Relaxed surfaces of Cu2Mo3O12 (R-3c)

Miller indices refer to the conventional cell with roughly a = 9.3 Å, c = 22.6 Å. A slab's termination, or an adsorbate's site, needn't be the most stable one. Unless it was free, the lattice is the bulk crystal's, which may come from another functional.

A (11-26) slab (12 Cu, 18 Mo and 72 O atoms, net moment 14.8 μB), relaxed in r2SCAN+U with the first 40 atoms held:
102
Lattice="13.1523 0 0 -6.2958 14.4491 0 0 0 23.4481" pbc="T T F"
O -2.422 8.79 9.899
O 3.968 3.348 10.117
O 4.764 8.223 10.188
O 7.828 5.86 10.275
O -4.528 10.735 10.346
O 1.861 5.293 10.564
O -5.254 13.343 10.673
O 11.269 3.664 10.805
O 1.252 7.942 10.998
O 2.048 12.668 11.017
O -0.467 1.357 11.133
O 2.349 1.44 11.149
Mo -1.802 5.4 11.069
Mo -3.568 9.453 11.069
Cu 4.241 1.848 11.317
Cu 10.817 1.848 11.317
O 8.925 2.272 11.438
Mo 0.961 0.419 11.542
O 6.109 2.347 11.477
O 8.438 8.207 11.576
O 10.45 0.022 11.872
Mo 4.774 7.811 11.906
O -0.374 5.882 11.971
O 9.963 5.957 12.01
Cu 1.494 6.382 12.131
Cu 8.07 6.382 12.131
O 3.386 6.79 12.299
O 6.202 6.873 12.315
Mo 7.538 2.83 12.379
O -2.609 10.01 12.431
Mo 3.008 13.226 12.379
O 4.483 0.288 12.45
O 7.618 4.566 12.643
O 4.693 9.336 12.775
O 3.874 2.937 12.884
O 3.968 11.944 13.102
O 11.059 2.37 13.173
O 0.972 0.007 13.26
O 1.768 4.882 13.331
O 1.861 13.889 13.549
O 9.614 1.381 6.765
O 4.448 10.535 7.035
O -1.07 13.952 7.301
O -4.866 11.75 7.454
O -5.179 12.958 7.592
O 7.912 4.837 7.692
O 3.662 13.254 7.962
O 9.156 7.386 8.091
Mo 9.41 0.56 8.208
O 3.717 5.51 8.249
O 6.182 7.045 8.153
O 1.706 3.47 8.38
O -0.271 7.506 8.412
O 2.59 7.942 8.447
Mo 4.319 11.507 8.411
Mo 7.77 6.292 8.539
Cu -2.173 7.485 8.456
Cu 4.366 7.235 8.573
O 7.618 0.531 8.681
Mo -0.427 14.196 8.841
O 0.617 10.003 9.037
O 5.889 11.658 9.139
Mo 2.782 4.39 9.32
Mo 1.068 8.305 9.258
Cu -5.218 12.102 9.332
O 10.41 1.32 9.399
O -1.983 5.886 9.389
O 3.143 10.796 9.537
O -0.187 12.611 9.581
O 4.732 0.717 9.749
Cu 1.362 11.484 9.805
Cu -1.928 11.197 13.644
O 1.002 7.515 13.697
O -0.383 10.066 13.876
O -3.711 11.892 13.897
O 7.724 2.348 14.062
Mo 2.963 3.85 14.129
O 8.466 6.904 14.05
Cu 4.662 10.583 14.107
Mo -1.628 14.375 14.189
O 6.691 11.067 14.346
O -1.181 12.677 14.413
Mo -0.141 8.476 14.606
O -1.89 7.691 14.759
Cu 1.376 1.015 14.862
Mo 11.118 1.945 14.91
O 3.146 0.296 14.995
O 6.011 0.725 15.032
Cu 7.913 0.745 14.981
Mo -4.874 11.188 15.04
O 4.046 4.779 15.053
O 2.039 2.735 15.211
Mo 9.47 7.672 15.232
O -0.439 1.211 15.291
O 9.735 0.84 15.355
O 8.927 9.43 15.462
O 10.963 3.402 15.753
O 4.632 9.705 15.835
O 4.316 10.908 15.998
O 0.497 8.714 16.149
O -4.956 12.144 16.431
O 9.264 6.865 16.683

A (11-26) slab (12 Cu, 18 Mo and 72 O atoms, net moment 14 μB), relaxed in r2SCAN+U with the first 40 atoms held:
102
Lattice="13.1523 0 0 -6.2958 14.4491 0 0 0 23.4481" pbc="T T F"
O -2.422 8.79 8.649
O 3.968 3.348 8.867
O 4.764 8.223 8.938
O 7.828 5.86 9.025
O -4.528 10.735 9.096
O 1.861 5.293 9.314
O -5.254 13.343 9.423
O 11.269 3.664 9.555
O 1.252 7.942 9.748
Mo -1.802 5.4 9.819
Mo -3.568 9.453 9.819
O 2.048 12.668 9.767
O -0.467 1.357 9.883
O 2.349 1.44 9.899
Cu 4.241 1.848 10.067
Cu 10.817 1.848 10.067
O 6.109 2.347 10.227
O 8.925 2.272 10.188
Mo 0.961 0.419 10.292
O 8.438 8.207 10.326
O 10.45 0.022 10.622
O -0.374 5.882 10.721
Mo 4.774 7.811 10.656
O 9.963 5.957 10.76
Cu 1.494 6.382 10.881
Cu 8.07 6.382 10.881
O 3.386 6.79 11.049
Mo 7.538 2.83 11.129
O 6.202 6.873 11.065
Mo 3.008 13.226 11.129
O 4.483 0.288 11.2
O -2.609 10.01 11.181
O 7.618 4.566 11.393
O 4.693 9.336 11.525
O 3.874 2.937 11.634
O 11.059 2.37 11.923
O 3.968 11.944 11.852
O 0.972 0.007 12.01
O 1.768 4.882 12.081
O 1.861 13.889 12.299
O 4.86 11.325 5.36
O 9.561 2.231 5.625
O -1.056 14.314 5.889
O 3.606 13.864 6.137
O 7.783 10.023 6.207
O 7.918 4.781 6.464
Mo 4.386 12.232 6.695
Mo 9.352 1.074 6.812
O 9.144 7.367 6.826
O 3.653 5.455 6.948
O 6.177 6.992 6.91
O -0.285 7.576 7.146
O 6.984 10.201 7.093
O 1.654 3.418 7.178
Cu -2.177 7.48 7.177
O 2.591 7.929 7.222
O 7.581 0.921 7.319
Mo 7.768 6.255 7.284
Cu 4.345 7.151 7.368
Mo -0.403 14.439 7.437
O 3.181 11.328 7.586
O 5.794 12.544 7.74
O 0.724 10.049 7.838
Mo 1.073 8.323 8.016
O -0.048 12.805 8.008
O 10.402 1.423 8.134
Mo 2.752 4.363 8.064
O -1.964 5.899 8.144
Cu 1.428 11.651 8.365
Cu 7.351 11.858 8.435
O 4.72 0.764 8.465
O 1.015 7.465 12.483
Cu 5.245 10.824 12.508
Cu -1.987 11.026 12.585
O 7.701 2.331 12.804
O 8.487 6.807 12.814
Mo 2.984 3.868 12.884
O -0.504 9.879 12.932
Mo -1.633 14.357 12.932
O -1.286 12.631 13.109
O 6.798 10.132 13.211
O -3.735 11.339 13.374
Mo -0.155 8.246 13.509
Cu 1.392 1.084 13.576
O -1.847 7.32 13.63
O 3.145 0.303 13.725
Mo 11.12 1.972 13.664
O 6.022 0.654 13.801
Cu 7.914 0.749 13.768
O 4.084 4.815 13.767
O 5.633 12.499 13.829
O -0.44 1.239 14.035
O 2.086 2.778 14.002
O 9.746 0.858 14.12
Mo 9.537 7.154 14.138
Mo 8.203 10.44 14.26
O 10.968 3.444 14.486
O 4.867 12.663 14.748
O 8.978 8.806 14.821
O 0.498 8.372 15.057
O 9.335 5.989 15.318
O 7.727 11.351 15.592
